Relaxed structures from a DFT study of an O vacancy near the interface of Al2O3 on Al0.25Ga0.75N(0001)

They can include metastable forms and reference structures, such as a clean host or a free molecule. Learned potentials proposed many of the starting structures, and made any amorphous part.

A reaction's end (Al71Ga56H6N75O78), relaxed in r2SCAN:
286
Lattice="11.4785 0 0 -0.4415 11.47 0 -0.3357 -0.4538 23.5157" pbc="T T T"
N 3.487 0.885 0.018
N 5.572 3.179 0.037
N 2.523 4.002 0.127
N 10.945 4.798 0.119
N 7.838 5.495 0.064
N 0.797 10.09 0.063
N 0.351 1.684 0.199
N 8.718 2.399 0.152
N 4.707 6.291 0.203
N 6.915 8.593 0.185
N 6.531 0.165 0.317
N 1.73 7.082 0.28
N 10.035 7.844 0.325
N 3.943 9.328 0.256
N 9.108 10.922 0.329
Al 5.17 1.46 0.731
Ga 2.177 2.18 0.728
Ga 7.344 3.721 0.691
Ga 10.47 3.008 0.754
Ga 4.317 4.465 0.772
Ga 1.215 5.256 0.814
Ga 9.564 6.002 0.814
Ga 6.535 6.763 0.784
Ga 2.56 10.623 0.765
Ga 10.951 11.34 0.808
Al 8.279 0.72 0.884
Al 3.481 7.573 0.85
Ga 0.349 8.352 0.856
Ga 8.661 9.092 0.902
Al 5.66 9.837 0.864
N 5.166 1.395 2.674
N 2.148 2.17 2.702
N 10.509 2.972 2.706
N 7.391 3.728 2.689
N 4.311 4.492 2.729
N 6.517 6.8 2.737
N 3.392 7.56 2.735
N 5.655 9.893 2.748
N 2.547 10.669 2.724
N 8.234 0.684 2.762
N 1.234 5.306 2.764
N 9.604 6.015 2.766
N 0.387 8.306 2.796
N 8.719 9.091 2.817
N 10.943 11.372 2.751
Al 6.497 0.184 3.344
Al 3.439 0.933 3.339
Ga 5.633 3.196 3.329
Ga 2.545 3.978 3.349
Ga 0.36 1.7 3.354
Ga 8.727 2.477 3.358
Ga 10.943 4.749 3.385
Ga 7.825 5.503 3.364
Ga 4.748 6.285 3.359
Al 1.679 7.047 3.381
Ga 10.062 7.807 3.389
Ga 6.946 8.58 3.411
Ga 3.865 9.364 3.355
Ga 0.803 10.116 3.399
Ga 9.157 10.891 3.397
N 6.517 0.179 5.243
N 3.404 0.897 5.254
N 0.31 1.725 5.311
N 8.779 2.479 5.317
N 5.642 3.218 5.287
N 2.544 3.98 5.302
N 10.922 4.709 5.343
N 7.806 5.547 5.315
N 4.796 6.318 5.314
N 1.666 7.039 5.279
N 10.03 7.838 5.34
N 3.839 9.386 5.306
N 0.824 10.127 5.343
N 9.168 10.838 5.349
N 6.986 8.563 5.358
Ga 8.28 0.682 5.926
Ga 5.175 1.431 5.906
Ga 2.097 2.193 5.943
Al 10.502 2.96 5.948
Ga 7.413 3.739 5.93
Ga 4.321 4.516 5.904
Ga 9.597 6.025 5.933
Al 6.529 6.809 5.921
Ga 3.433 7.58 5.931
Ga 0.345 8.327 5.939
Al 8.727 9.085 5.941
Ga 5.634 9.867 5.926
Al 2.551 10.633 5.927
Ga 11.387 -0.08 5.958
Ga 1.219 5.258 5.951
N 4.276 4.512 7.846
N 6.541 6.816 7.802
N 8.747 9.095 7.838
N 2.569 10.61 7.826
N -0.055 -0.048 7.914
N 8.284 0.707 7.883
N 5.163 1.446 7.856
N 2.061 2.231 7.919
N 10.501 2.906 7.857
N 7.441 3.707 7.884
N 1.248 5.23 7.924
N 9.609 6.01 7.875
N 3.443 7.623 7.885
N 0.35 8.315 7.887
N 5.589 9.876 7.873
Ga 5.628 3.239 8.44
Ga 6.505 0.192 8.511
Ga 3.398 0.926 8.51
Al 0.334 1.691 8.538
Al 8.752 2.448 8.461
Al 2.572 3.976 8.47
Ga 10.905 4.721 8.505
Ga 7.824 5.54 8.514
Ga 4.791 6.315 8.466
Ga 1.685 7.054 8.507
Ga 10.057 7.791 8.505
Ga 6.955 8.607 8.487
Al 3.86 9.384 8.475
Ga 0.808 10.097 8.529
Ga 9.195 10.886 8.491
N 8.79 2.452 10.343
N 5.597 3.277 10.375
N 2.644 3.984 10.373
N 4.816 6.306 10.383
N 6.934 8.725 10.416
N 3.857 9.427 10.372
N 9.229 10.888 10.431
N 6.462 0.217 10.478
N 3.371 0.894 10.482
N 0.311 1.684 10.49
N 10.883 4.694 10.481
N 7.797 5.538 10.457
N 1.701 7.032 10.485
N 10.064 7.754 10.455
N 0.85 10.045 10.495
Ga 7.411 3.703 10.894
Ga 1.239 5.203 10.889
Ga 5.127 1.525 11.032
Al 10.464 2.927 11.041
Al 4.372 4.58 10.956
Ga 3.514 7.602 10.951
Ga 8.751 9.118 10.973
Al 5.592 9.924 11.007
Ga 8.29 0.678 11.069
Ga 2.091 2.236 11.056
Ga 0.342 8.257 11.133
Al 2.549 10.602 11.101
Ga -0.056 -0.18 11.171
Ga 9.532 5.997 11.153
Ga 6.542 6.928 11.312
H 8.364 0.61 12.601
O 7.342 3.216 12.703
O 4.596 4.714 12.724
O 1.169 4.997 12.726
O 3.869 7.501 12.78
O 9.075 8.963 12.802
O 5.298 9.912 12.757
O 4.744 2 12.863
O 10.421 2.975 12.874
O 2.566 10.774 12.896
O 1.879 2.425 12.987
O 8.988 6.078 13.031
O 0.227 7.876 13.044
O -0.251 10.73 12.982
Al 8.15 7.628 13.448
H 6.831 5.048 13.457
Al 5.7 3.389 13.62
Al 8.775 2.841 13.739
Al 0.53 3.558 13.662
Al 5.203 8.351 13.743
Al 3.95 6.021 13.768
Al 0.828 6.378 13.783
Al 10.578 9.189 13.931
Al 4.118 10.799 13.859
Al 3.329 2.176 13.98
H 6.476 5.289 14.068
Al 1.139 11.145 14.164
O 8.714 1.286 14.629
O -0.362 5.365 14.613
O 6.952 8.502 14.623
O 2.402 6.194 14.661
O 5.573 0.397 14.832
Al 9.34 5.722 14.836
O 5.139 6.78 14.831
O 4.155 3.536 14.854
O 4.198 9.344 14.903
O 3.146 0.661 14.963
O 8.991 3.975 15.031
O 9.583 7.612 14.983
O 0.471 0.805 15.056
O 6.69 2.903 15.089
O 0.746 9.646 15.113
O 9.482 10.203 15.08
Al 10.194 0.451 15.243
Al 7.065 1.096 15.432
O 0.873 3.36 15.4
O 7.534 5.863 15.683
Al 8 9.542 15.748
Al 6.509 7.251 16.012
Al 7.49 4.115 16.21
Al -0.1 4.746 16.339
Al 4.547 0.763 16.366
Al 2.353 6.356 16.434
O 7.26 10.986 16.371
Al 0.57 1.931 16.554
Al 4.347 3.854 16.595
Al 3.998 9.054 16.599
O 2.498 8.106 16.741
O 10.331 1.276 16.772
O 9.769 5.703 16.818
Al 0.97 9.119 16.769
O 0.749 6.138 16.908
Al 9.614 7.491 16.905
O 7.948 8.215 16.926
O 6.18 1.34 17.048
O 3.817 2.256 17.135
O 5.922 4.386 17.249
O 5.281 7.931 17.197
O 3.275 5.119 17.285
O 10.786 8.789 17.291
O 3.956 10.684 17.32
O -0.199 3.406 17.547
O 8.506 3.695 17.666
Al 7.184 0.26 17.914
Al 9.624 2.375 17.945
O 1.52 1.323 17.995
O 1.558 9.811 18.355
Al 9.074 5.247 18.549
O 8.501 1.091 18.629
Al 3.26 2.231 18.817
O 9.699 7.132 18.852
Al 5.061 7.577 18.936
Al 10.27 9.212 18.973
Al 1.519 -0.084 19.104
Al 5.882 4.537 19.067
O 5.909 10.702 19.086
O 2.099 3.595 19.203
Al 2.919 5.221 19.249
O 3.741 8.738 19.24
O 8.676 10.017 19.206
Al 4.093 10.582 19.234
O -0.635 10.924 19.184
Al 0.272 3.373 19.337
O 4.642 5.917 19.303
O 1.687 6.566 19.364
O 3.394 0.527 19.485
O 10.558 2.063 19.483
O 4.774 3.184 19.538
O 10.64 4.853 19.477
Al 1.94 8.369 19.518
Al 9.846 0.392 19.568
O 7.525 5.118 19.57
Al -0.192 6.578 19.68
Al 7.107 9.595 19.723
O 6.492 8.003 19.791
O 0.112 8.426 19.942
O 1.575 -0.345 21.023
O 6.705 1.994 21.218
O 0.538 3.536 21.217
O 3.035 5.037 21.176
O 3.983 10.527 21.194
O 9.281 0.524 21.29
O 2.044 8.592 21.338
O 3.389 2.204 21.436
Al 5.214 2.848 21.425
O 5.785 4.677 21.413
O 10.805 6.287 21.449
O 8.929 3.765 21.471
Al 7.583 5.044 21.511
O 7.226 9.668 21.493
Al 3.173 0.377 21.555
O 8.009 6.841 21.6
O 4.813 7.558 21.59
O 10.014 9.195 21.616
Al 0.466 9.517 21.631
Al 10.584 4.467 21.724
Al 8.323 2.037 21.773
Al 2.228 3.557 21.763
Al 6.615 7.987 21.757
Al 4.459 5.811 21.853
Al 3.662 8.92 21.911
Al 9.619 7.458 22.014
Al 8.737 10.392 22.027
H 0.011 1.208 22.693
H 6.224 -0.306 22.807
H 1.359 6.647 22.774

A reaction's end (Al71Ga56H6N75O78), relaxed in r2SCAN:
286
Lattice="11.4785 0 0 -0.4415 11.47 0 -0.3357 -0.4538 23.5157" pbc="T T T"
N 3.49 0.885 0.016
N 5.576 3.175 0.034
N 2.528 3.999 0.123
N 10.946 4.793 0.112
N 7.841 5.493 0.064
N 0.801 10.087 0.062
N 0.354 1.678 0.195
N 8.719 2.395 0.15
N 4.709 6.289 0.204
N 6.918 8.592 0.183
N 6.534 0.159 0.315
N 1.732 7.078 0.278
N 10.036 7.843 0.329
N 3.946 9.325 0.258
N 9.112 10.919 0.331
Al 5.173 1.454 0.727
Ga 2.178 2.176 0.722
Ga 10.473 3.002 0.747
Ga 7.347 3.717 0.687
Ga 4.321 4.461 0.768
Ga 1.216 5.251 0.805
Ga 9.568 5.997 0.811
Ga 6.538 6.761 0.781
Al 3.482 7.57 0.849
Ga 2.563 10.62 0.762
Ga 10.954 11.334 0.809
Al 8.28 0.715 0.882
Ga 0.351 8.348 0.854
Ga 8.662 9.091 0.902
Al 5.663 9.832 0.864
N 5.164 1.38 2.669
N 2.145 2.157 2.696
N 10.509 2.958 2.699
N 7.391 3.715 2.683
N 4.308 4.479 2.724
N 6.515 6.788 2.734
N 3.389 7.55 2.734
N 5.654 9.881 2.747
N 2.545 10.658 2.722
N 8.232 0.67 2.76
N 1.232 5.295 2.755
N 9.605 6.004 2.763
N 0.386 8.296 2.793
N 8.715 9.081 2.816
N 10.94 11.359 2.752
Al 6.495 0.17 3.344
Al 3.436 0.921 3.335
Ga 8.729 2.463 3.35
Ga 5.631 3.18 3.315
Ga 2.538 3.964 3.339
Ga 0.357 1.687 3.353
Ga 10.943 4.734 3.376
Ga 7.824 5.49 3.356
Ga 4.744 6.272 3.351
Al 1.673 7.034 3.375
Ga 10.06 7.799 3.384
Ga 6.944 8.568 3.407
Ga 3.864 9.354 3.351
Ga 0.801 10.104 3.399
Ga 9.155 10.878 3.398
N 6.512 0.154 5.245
N 3.396 0.878 5.251
N 0.301 1.702 5.311
N 8.778 2.455 5.306
N 5.635 3.19 5.269
N 2.53 3.957 5.29
N 10.921 4.685 5.332
N 7.804 5.523 5.308
N 4.784 6.294 5.306
N 1.653 7.02 5.272
N 10.024 7.827 5.334
N 3.835 9.371 5.302
N 0.818 10.109 5.344
N 6.98 8.54 5.355
N 9.161 10.814 5.351
Ga 8.277 0.661 5.924
Ga 5.168 1.408 5.901
Ga 2.087 2.171 5.94
Al 10.495 2.94 5.946
Ga 7.405 3.707 5.905
Ga 4.309 4.481 5.878
Ga 1.213 5.238 5.948
Ga 9.604 6.009 5.908
Al 6.52 6.785 5.905
Ga 3.418 7.564 5.912
Ga 0.337 8.31 5.94
Al 8.717 9.062 5.946
Ga 5.632 9.841 5.928
Al 2.543 10.614 5.925
Ga 11.378 -0.102 5.962
N 4.255 4.455 7.813
N 9.625 5.995 7.842
N 6.521 6.771 7.787
N 2.558 10.585 7.824
N -0.072 -0.075 7.921
N 8.279 0.68 7.88
N 5.155 1.415 7.852
N 2.044 2.2 7.917
N 10.488 2.886 7.859
N 7.428 3.66 7.852
N 1.242 5.207 7.924
N 3.421 7.606 7.861
N 0.338 8.296 7.891
N 8.722 9.064 7.85
N 5.59 9.835 7.881
Ga 5.618 3.21 8.435
Ga 7.846 5.487 8.425
Ga 4.742 6.261 8.391
Ga 6.5 0.16 8.5
Ga 3.388 0.9 8.506
Al 0.317 1.666 8.54
Al 8.739 2.421 8.461
Al 2.557 3.943 8.468
Ga 10.897 4.703 8.508
Ga 1.673 7.033 8.508
Ga 10.046 7.77 8.509
Ga 6.939 8.55 8.501
Al 3.851 9.359 8.469
Ga 0.798 10.076 8.538
Ga 9.178 10.856 8.502
N 8.769 2.429 10.348
N 7.859 5.47 10.332
N 4.712 6.22 10.286
N 5.588 3.245 10.379
N 2.619 3.943 10.375
N 3.848 9.406 10.364
N 9.194 10.851 10.446
N 6.462 0.166 10.455
N 3.362 0.869 10.477
N 0.286 1.661 10.493
N 10.867 4.685 10.487
N 1.69 7.015 10.492
N 10.053 7.745 10.46
N 6.897 8.575 10.471
N 0.836 10.031 10.505
Ga 7.401 3.693 10.898
Ga 1.226 5.182 10.891
Ga 3.513 7.582 10.931
Ga 5.126 1.479 11.019
Al 10.443 2.916 11.042
Al 4.336 4.524 10.976
Ga 6.47 6.671 11.046
Ga 8.728 9.075 11.011
Al 5.58 9.88 11.02
Ga 8.27 0.656 11.074
Ga 2.07 2.2 11.055
Ga 0.333 8.243 11.144
Al 2.543 10.582 11.111
Ga -0.079 -0.199 11.181
Ga 9.507 6.006 11.16
H 6.403 6.009 12.434
H 8.29 0.658 12.61
O 7.326 3.359 12.74
O 1.165 4.988 12.729
O 4.046 7.547 12.714
O 4.565 4.671 12.765
H 6.761 7.982 12.785
O 9.142 9.062 12.833
O 5.305 10.025 12.759
O 4.755 1.957 12.859
O 10.4 2.98 12.872
O 2.563 10.788 12.899
O 1.873 2.405 12.991
O 8.902 6.234 13.007
O -0.236 10.783 13.005
O 0.255 7.899 13.056
Al 5.684 3.36 13.623
Al 0.519 3.552 13.648
Al 8.211 7.823 13.624
Al 4.059 6.104 13.735
Al 8.747 2.872 13.758
Al 0.857 6.387 13.78
Al 5.341 8.457 13.753
Al 4.119 10.856 13.874
Al 3.332 2.165 13.973
Al 10.631 9.252 13.96
Al 1.16 11.179 14.176
O 8.723 1.306 14.637
O -0.39 5.415 14.577
O 2.475 6.24 14.602
Al 9.309 5.759 14.769
O 5.222 6.858 14.809
O 6.993 8.664 14.84
O 5.6 0.424 14.879
O 4.187 3.467 14.875
O 4.222 9.382 14.89
O 3.17 0.651 14.958
O 9.028 4.007 15.035
O 9.585 7.649 15.008
O 0.492 0.83 15.091
O 6.73 2.933 15.081
O 0.756 9.669 15.118
O 9.512 10.232 15.159
Al 10.209 0.486 15.265
O 0.845 3.392 15.387
Al 7.091 1.122 15.478
O 7.536 5.891 15.577
Al 8.054 9.612 15.938
Al 6.546 7.291 16.032
Al 7.51 4.167 16.189
Al -0.125 4.782 16.307
Al 4.566 0.787 16.389
Al 2.384 6.38 16.383
O 7.312 11.076 16.481
Al 0.572 1.972 16.572
Al 4.357 3.858 16.598
Al 4.033 9.076 16.581
O 2.532 8.127 16.729
O 10.331 1.321 16.79
O 9.765 5.721 16.84
O 0.76 6.188 16.804
Al 0.997 9.125 16.772
Al 9.661 7.494 16.929
O 8.009 8.207 17.036
O 6.181 1.404 17.082
O 3.811 2.268 17.151
O 5.935 4.425 17.233
O 5.305 7.954 17.21
O 3.278 5.136 17.26
O 10.819 8.799 17.312
O 3.982 10.698 17.33
O -0.183 3.455 17.552
O 8.507 3.725 17.664
Al 7.175 0.353 17.993
O 1.521 1.35 18.012
Al 9.632 2.416 17.968
O 1.579 9.824 18.357
Al 9.085 5.269 18.564
O 8.508 1.16 18.698
Al 3.268 2.245 18.833
O 9.735 7.148 18.887
Al 5.071 7.591 18.941
Al 10.281 9.223 18.991
Al 1.53 -0.07 19.106
Al 5.894 4.552 19.055
O 5.915 10.739 19.12
O 2.117 3.62 19.201
Al 2.926 5.244 19.236
O 8.688 10.049 19.212
Al 4.1 10.59 19.242
O -0.622 10.938 19.185
Al 0.294 3.396 19.337
O 4.649 5.928 19.292
O 1.682 6.58 19.34
O 3.752 8.747 19.255
O 3.402 0.535 19.489
O 10.591 2.084 19.487
O 4.794 3.195 19.532
O 10.645 4.865 19.505
Al 1.953 8.384 19.521
Al 9.869 0.418 19.58
O 7.531 5.135 19.573
Al -0.178 6.595 19.712
Al 7.118 9.614 19.724
O 6.5 8.023 19.797
O 0.132 8.45 19.961
O 1.584 -0.343 21.025
O 6.711 1.992 21.215
O 0.554 3.55 21.217
O 3.039 5.056 21.171
O 3.988 10.534 21.202
O 9.307 0.536 21.302
O 2.058 8.588 21.344
O 3.397 2.214 21.425
Al 5.225 2.854 21.42
O 5.789 4.682 21.416
O 8.931 3.769 21.468
Al 7.587 5.049 21.515
O 10.823 6.3 21.47
O 7.237 9.678 21.496
Al 3.179 0.382 21.556
O 8.016 6.845 21.603
O 4.824 7.56 21.59
O 10.017 9.198 21.616
Al 0.478 9.517 21.631
Al 10.59 4.471 21.713
Al 8.329 2.039 21.77
Al 2.24 3.57 21.761
Al 6.624 7.995 21.755
Al 4.465 5.816 21.856
Al 3.673 8.923 21.912
Al 9.623 7.464 22.02
Al 8.747 10.399 22.029
H 0.012 1.197 22.689
H 6.227 -0.314 22.805
H 1.361 6.646 22.773

A reaction's end (Al71Ga56H6N75O78), relaxed in r2SCAN:
286
Lattice="11.4785 0 0 -0.4415 11.47 0 -0.3357 -0.4538 23.5157" pbc="T T T"
N 3.486 0.886 0.018
N 5.57 3.18 0.037
N 2.522 4.002 0.126
N 10.943 4.798 0.119
N 7.837 5.496 0.064
N 0.795 10.091 0.062
N 0.35 1.684 0.198
N 8.716 2.4 0.152
N 4.705 6.292 0.203
N 6.913 8.594 0.184
N 6.53 0.165 0.317
N 1.728 7.082 0.279
N 10.033 7.845 0.325
N 3.941 9.328 0.256
N 9.107 10.922 0.329
Al 5.168 1.46 0.731
Ga 2.175 2.18 0.728
Ga 7.342 3.722 0.691
Ga 10.468 3.008 0.753
Ga 4.316 4.466 0.771
Ga 1.214 5.256 0.813
Ga 9.562 6.002 0.814
Ga 6.533 6.764 0.784
Al 3.48 7.573 0.85
Ga 2.559 10.624 0.765
Ga 10.95 11.34 0.808
Al 8.277 0.721 0.884
Ga 0.347 8.353 0.855
Ga 8.659 9.092 0.902
Al 5.659 9.837 0.863
N 5.165 1.396 2.674
N 2.147 2.171 2.701
N 10.507 2.972 2.705
N 7.389 3.728 2.688
N 4.309 4.492 2.729
N 6.515 6.8 2.736
N 3.391 7.561 2.735
N 5.653 9.894 2.748
N 2.546 10.669 2.724
N 8.233 0.685 2.761
N 1.232 5.306 2.763
N 9.603 6.016 2.766
N 0.386 8.307 2.795
N 8.717 9.091 2.817
N 10.941 11.372 2.75
Al 6.495 0.185 3.344
Al 3.437 0.933 3.339
Ga 5.631 3.196 3.328
Ga 2.543 3.978 3.349
Ga 0.358 1.7 3.354
Ga 8.726 2.478 3.358
Ga 10.941 4.749 3.384
Ga 7.823 5.504 3.364
Ga 4.746 6.286 3.359
Al 1.677 7.047 3.381
Ga 10.06 7.808 3.389
Ga 6.944 8.581 3.41
Ga 3.863 9.364 3.355
Ga 0.801 10.116 3.398
Ga 9.155 10.892 3.396
N 6.515 0.179 5.242
N 3.402 0.897 5.254
N 0.308 1.725 5.31
N 8.778 2.48 5.316
N 5.64 3.219 5.286
N 2.543 3.981 5.301
N 10.921 4.709 5.343
N 7.805 5.547 5.315
N 4.794 6.319 5.313
N 1.665 7.039 5.278
N 10.028 7.839 5.34
N 3.837 9.387 5.305
N 0.823 10.128 5.343
N 9.166 10.838 5.348
N 6.984 8.563 5.358
Ga 8.279 0.682 5.926
Ga 5.173 1.431 5.905
Ga 2.096 2.193 5.943
Al 10.501 2.96 5.947
Ga 7.412 3.74 5.93
Ga 4.319 4.516 5.904
Ga 9.596 6.026 5.932
Al 6.528 6.81 5.92
Ga 3.431 7.58 5.93
Ga 0.343 8.327 5.939
Al 8.726 9.085 5.941
Ga 5.632 9.868 5.926
Al 2.549 10.633 5.926
Ga 11.386 -0.08 5.957
Ga 1.217 5.258 5.95
N 4.274 4.513 7.846
N 6.54 6.816 7.802
N 8.745 9.095 7.837
N 2.567 10.61 7.826
N -0.057 -0.047 7.913
N 8.283 0.708 7.882
N 5.161 1.447 7.855
N 2.059 2.231 7.918
N 10.5 2.906 7.857
N 7.44 3.707 7.883
N 1.247 5.231 7.923
N 9.607 6.011 7.875
N 3.442 7.624 7.884
N 0.348 8.315 7.887
N 5.587 9.876 7.872
Ga 5.626 3.24 8.439
Ga 6.503 0.192 8.51
Ga 3.397 0.926 8.509
Al 0.332 1.692 8.537
Al 8.751 2.449 8.461
Al 2.57 3.976 8.469
Ga 10.904 4.721 8.504
Ga 7.823 5.54 8.513
Ga 4.79 6.316 8.466
Ga 1.684 7.054 8.506
Ga 10.056 7.792 8.505
Ga 6.954 8.608 8.486
Al 3.859 9.384 8.474
Ga 0.806 10.097 8.529
Ga 9.194 10.886 8.491
N 8.789 2.453 10.343
N 5.596 3.277 10.375
N 2.643 3.984 10.372
N 4.815 6.306 10.382
N 6.933 8.725 10.416
N 3.856 9.428 10.371
N 9.228 10.889 10.43
N 6.461 0.218 10.477
N 3.369 0.895 10.481
N 0.31 1.685 10.489
N 10.881 4.695 10.48
N 7.796 5.539 10.456
N 1.699 7.033 10.484
N 10.062 7.754 10.455
N 0.849 10.046 10.494
Ga 7.41 3.704 10.894
Ga 1.237 5.204 10.888
Ga 5.126 1.525 11.031
Al 10.463 2.927 11.041
Al 4.37 4.581 10.954
Ga 3.513 7.602 10.951
Ga 8.749 9.119 10.973
Al 5.59 9.925 11.006
Ga 8.289 0.678 11.069
Ga 2.089 2.236 11.055
Ga 0.34 8.257 11.132
Al 2.548 10.603 11.1
Ga -0.058 -0.179 11.17
Ga 9.53 5.997 11.152
Ga 6.541 6.928 11.312
H 8.361 0.61 12.601
O 7.34 3.218 12.703
O 4.594 4.714 12.723
O 1.167 4.998 12.726
O 3.867 7.501 12.779
O 9.074 8.965 12.802
O 5.297 9.911 12.756
O 4.743 2.001 12.863
O 10.42 2.975 12.873
O 2.565 10.776 12.896
O 1.878 2.426 12.986
O 8.987 6.078 13.03
O 0.226 7.877 13.043
O -0.252 10.731 12.981
Al 8.151 7.629 13.448
H 6.824 5.052 13.452
Al 5.699 3.39 13.619
Al 8.773 2.842 13.739
Al 0.528 3.559 13.662
Al 5.202 8.35 13.743
Al 3.947 6.021 13.768
Al 0.826 6.379 13.783
Al 10.578 9.191 13.929
Al 4.117 10.797 13.858
Al 3.328 2.177 13.98
H 6.478 5.289 14.07
Al 1.138 11.147 14.164
O 8.712 1.286 14.628
O -0.364 5.365 14.612
O 6.951 8.502 14.622
O 2.4 6.194 14.661
O 5.57 0.397 14.831
Al 9.338 5.721 14.835
O 5.137 6.78 14.83
O 4.153 3.537 14.854
O 4.197 9.344 14.902
O 3.143 0.663 14.963
O 8.989 3.974 15.031
O 9.58 7.612 14.982
O 0.468 0.806 15.056
O 6.688 2.903 15.089
O 0.744 9.648 15.113
O 9.481 10.204 15.079
Al 10.193 0.451 15.242
Al 7.062 1.096 15.43
O 0.87 3.36 15.399
O 7.532 5.863 15.681
Al 7.998 9.542 15.747
Al 6.507 7.251 16.012
Al 7.488 4.115 16.209
Al -0.102 4.746 16.338
Al 4.544 0.764 16.365
Al 2.351 6.356 16.433
O 7.258 10.986 16.37
Al 0.568 1.932 16.554
Al 4.346 3.854 16.595
Al 3.996 9.054 16.599
O 2.496 8.107 16.74
O 10.329 1.276 16.772
O 9.767 5.703 16.817
Al 0.968 9.12 16.768
O 0.747 6.138 16.907
Al 9.612 7.491 16.905
O 7.947 8.215 16.925
O 6.177 1.34 17.047
O 3.816 2.257 17.135
O 5.92 4.387 17.249
O 5.28 7.931 17.196
O 3.273 5.12 17.285
O 10.784 8.789 17.29
O 3.954 10.684 17.319
O -0.201 3.406 17.547
O 8.504 3.695 17.666
Al 7.182 0.26 17.913
Al 9.622 2.375 17.945
O 1.517 1.323 17.994
O 1.556 9.811 18.355
Al 9.072 5.247 18.549
O 8.499 1.091 18.629
Al 3.259 2.232 18.816
O 9.698 7.132 18.852
Al 5.059 7.577 18.936
Al 10.268 9.212 18.972
Al 1.517 -0.083 19.104
Al 5.88 4.537 19.066
O 5.907 10.702 19.085
O 2.097 3.595 19.202
Al 2.917 5.222 19.248
O 3.739 8.738 19.239
O 8.674 10.017 19.205
Al 4.091 10.582 19.233
O -0.638 10.924 19.183
Al 0.27 3.373 19.336
O 4.64 5.917 19.302
O 1.685 6.566 19.363
O 3.392 0.527 19.484
O 10.556 2.063 19.482
O 4.773 3.185 19.538
O 10.638 4.853 19.477
Al 1.939 8.37 19.518
Al 9.843 0.392 19.568
O 7.523 5.118 19.57
Al -0.193 6.578 19.68
Al 7.105 9.595 19.723
O 6.49 8.004 19.791
O 0.11 8.427 19.942
O 1.573 -0.345 21.022
O 6.704 1.995 21.217
O 0.536 3.536 21.216
O 3.033 5.037 21.176
O 3.981 10.528 21.193
O 9.279 0.525 21.289
O 2.042 8.593 21.337
O 3.387 2.204 21.435
Al 5.212 2.848 21.424
O 5.783 4.678 21.413
O 10.804 6.288 21.449
O 8.927 3.766 21.47
Al 7.582 5.044 21.511
O 7.224 9.669 21.492
Al 3.171 0.377 21.555
O 8.007 6.841 21.6
O 4.811 7.558 21.589
O 10.012 9.196 21.616
Al 0.464 9.518 21.63
Al 10.582 4.467 21.724
Al 8.322 2.037 21.772
Al 2.226 3.557 21.763
Al 6.613 7.987 21.757
Al 4.457 5.811 21.853
Al 3.66 8.921 21.911
Al 9.618 7.458 22.014
Al 8.735 10.392 22.027
H 0.009 1.208 22.692
H 6.222 -0.306 22.806
H 1.357 6.647 22.774
